Relaxed surfaces of TaC2Nb2Ga2 (P-3m1)

Miller indices refer to the conventional cell with roughly a = 3.1 Å, c = 11.9 Å. A slab's termination, or an adsorbate's site, needn't be the most stable one. Unless it was free, the lattice is the bulk crystal's, which may come from another functional.

A (0001) slab (4 C, 4 Ga, 4 Nb and 2 Ta atoms), relaxed in r2SCAN:
14
Lattice="3.1162 0 0 0 5.3975 0 0 0 24.3557" pbc="T T F"
Ga 3.098 0.015 7.42
Ga 1.552 2.713 7.42
Nb 1.545 0.918 9.621
Nb 3.105 3.617 9.621
C 3.104 1.817 10.883
C 1.546 4.516 10.883
Ta 3.104 0.018 12.18
Ta 1.546 2.717 12.18
C 1.546 0.918 13.477
C 3.104 3.617 13.477
Nb 3.103 1.817 14.739
Nb 1.546 4.516 14.739
Ga 3.11 0.022 16.94
Ga 1.54 2.721 16.94

A (0001) slab with CO added as an adsorbate (9 C, 8 Ga, 8 Nb, 1 O and 4 Ta atoms), relaxed in r2SCAN with the first 20 atoms held:
30
Lattice="3.1162 5.3975 0 -3.1162 5.3975 0 0 0 24.3557" pbc="T T F"
Ga -1.565 2.713 6.17
Ga 1.552 2.713 6.17
Ga -0.018 5.412 6.17
Ga 3.098 5.412 6.17
Nb -0.012 3.617 8.371
Nb -1.571 6.315 8.371
Nb 1.545 6.315 8.371
Nb -0.012 9.014 8.371
C -0.012 1.817 9.633
C -1.57 4.516 9.633
C 1.546 4.516 9.633
C -0.012 7.215 9.633
Ta 1.546 2.717 10.93
Ta -0.012 5.416 10.93
Ta 3.104 5.416 10.93
Ta 1.546 8.115 10.93
C -0.012 3.617 12.227
C -1.571 6.316 12.227
C 1.546 6.316 12.227
C -0.012 9.014 12.227
Nb -0.015 1.803 13.499
Nb -1.568 4.505 13.452
Nb 1.549 4.511 13.457
Nb -0.013 7.2 13.528
Ga -1.72 3.02 15.688
Ga 1.37 5.969 15.701
Ga 0.984 3.224 15.758
Ga -2.224 5.721 15.787
C -1.878 7.161 17.296
O -1.71 7.186 18.45

A (0001) slab with CO added as an adsorbate (9 C, 8 Ga, 8 Nb, 1 O and 4 Ta atoms), relaxed in r2SCAN with the first 20 atoms held:
30
Lattice="3.1162 5.3975 0 -3.1162 5.3975 0 0 0 24.3557" pbc="T T F"
Ga -1.565 2.713 6.17
Ga 1.552 2.713 6.17
Ga -0.018 5.412 6.17
Ga 3.098 5.412 6.17
Nb -0.012 3.617 8.371
Nb -1.571 6.315 8.371
Nb 1.545 6.315 8.371
Nb -0.012 9.014 8.371
C -0.012 1.817 9.633
C -1.57 4.516 9.633
C 1.546 4.516 9.633
C -0.012 7.215 9.633
Ta 1.546 2.717 10.93
Ta -0.012 5.416 10.93
Ta 3.104 5.416 10.93
Ta 1.546 8.115 10.93
C -0.012 3.617 12.227
C -1.571 6.316 12.227
C 1.546 6.316 12.227
C -0.012 9.014 12.227
Nb -0.01 1.819 13.491
Nb -1.582 4.51 13.5
Nb 1.555 4.525 13.493
Nb 0 7.218 13.494
Ga -0.042 5.398 15.568
Ga -1.365 8.228 15.616
Ga 3.041 5.391 15.672
Ga 1.499 8.086 15.672
C -0.157 1.735 16.608
O 0.855 2.315 17.211

A (0001) slab (8 C, 8 Ga, 8 Nb and 4 Ta atoms), relaxed in r2SCAN with the first 20 atoms held:
28
Lattice="3.1162 5.3975 0 -3.1162 5.3975 0 0 0 24.3557" pbc="T T F"
Ga -1.565 2.713 6.17
Ga 1.552 2.713 6.17
Ga -0.018 5.412 6.17
Ga 3.098 5.412 6.17
Nb -0.012 3.617 8.371
Nb -1.571 6.315 8.371
Nb 1.545 6.315 8.371
Nb -0.012 9.014 8.371
C -0.012 1.817 9.633
C -1.57 4.516 9.633
C 1.546 4.516 9.633
C -0.012 7.215 9.633
Ta 1.546 2.717 10.93
Ta -0.012 5.416 10.93
Ta 3.104 5.416 10.93
Ta 1.546 8.115 10.93
C -0.012 3.617 12.227
C -1.571 6.316 12.227
C 1.546 6.316 12.227
C -0.012 9.014 12.227
Nb -0.021 1.819 13.511
Nb -1.578 4.506 13.467
Nb 1.543 4.509 13.486
Nb 0 7.191 13.51
Ga 0.385 3.461 15.705
Ga -2.572 5.678 15.716
Ga 1.154 5.955 15.832
Ga 0.991 8.47 15.774

A (0001) slab (8 C, 8 Ga, 8 Nb and 4 Ta atoms), relaxed in HSE06+D4 with the first 20 atoms held:
28
Lattice="3.1162 5.3975 0 -3.1162 5.3975 0 0 0 24.3557" pbc="T T F"
Ga -1.565 2.713 6.17
Ga 1.552 2.713 6.17
Ga -0.018 5.412 6.17
Ga 3.098 5.412 6.17
Nb -0.012 3.617 8.371
Nb -1.571 6.315 8.371
Nb 1.545 6.315 8.371
Nb -0.012 9.014 8.371
C -0.012 1.817 9.633
C -1.57 4.516 9.633
C 1.546 4.516 9.633
C -0.012 7.215 9.633
Ta 1.546 2.717 10.93
Ta -0.012 5.416 10.93
Ta 3.104 5.416 10.93
Ta 1.546 8.115 10.93
C -0.012 3.617 12.227
C -1.571 6.316 12.227
C 1.546 6.316 12.227
C -0.012 9.014 12.227
Nb -1.573 4.506 13.427
Nb -0.024 1.822 13.465
Nb 1.549 4.51 13.457
Nb -0.001 7.187 13.476
Ga 0.303 3.52 15.647
Ga -2.429 5.79 15.66
Ga 0.863 8.525 15.7
Ga 1.255 5.999 15.77

A (0001) slab with CO added as an adsorbate (9 C, 8 Ga, 8 Nb, 1 O and 4 Ta atoms), relaxed in HSE06+D4 with the first 20 atoms held:
30
Lattice="3.1162 5.3975 0 -3.1162 5.3975 0 0 0 24.3557" pbc="T T F"
Ga -1.565 2.713 6.17
Ga 1.552 2.713 6.17
Ga -0.018 5.412 6.17
Ga 3.098 5.412 6.17
Nb -0.012 3.617 8.371
Nb -1.571 6.315 8.371
Nb 1.545 6.315 8.371
Nb -0.012 9.014 8.371
C -0.012 1.817 9.633
C -1.57 4.516 9.633
C 1.546 4.516 9.633
C -0.012 7.215 9.633
Ta 1.546 2.717 10.93
Ta -0.012 5.416 10.93
Ta 3.104 5.416 10.93
Ta 1.546 8.115 10.93
C -0.012 3.617 12.227
C -1.571 6.316 12.227
C 1.546 6.316 12.227
C -0.012 9.014 12.227
Nb -1.578 4.501 13.418
Nb 1.547 4.511 13.422
Nb -0.019 1.802 13.461
Nb -0.026 7.207 13.477
Ga -1.541 2.971 15.615
Ga 1.141 5.921 15.641
Ga 1.263 3.073 15.677
Ga -2.374 5.615 15.73
C -1.901 7.02 17.243
O -1.788 7.036 18.4
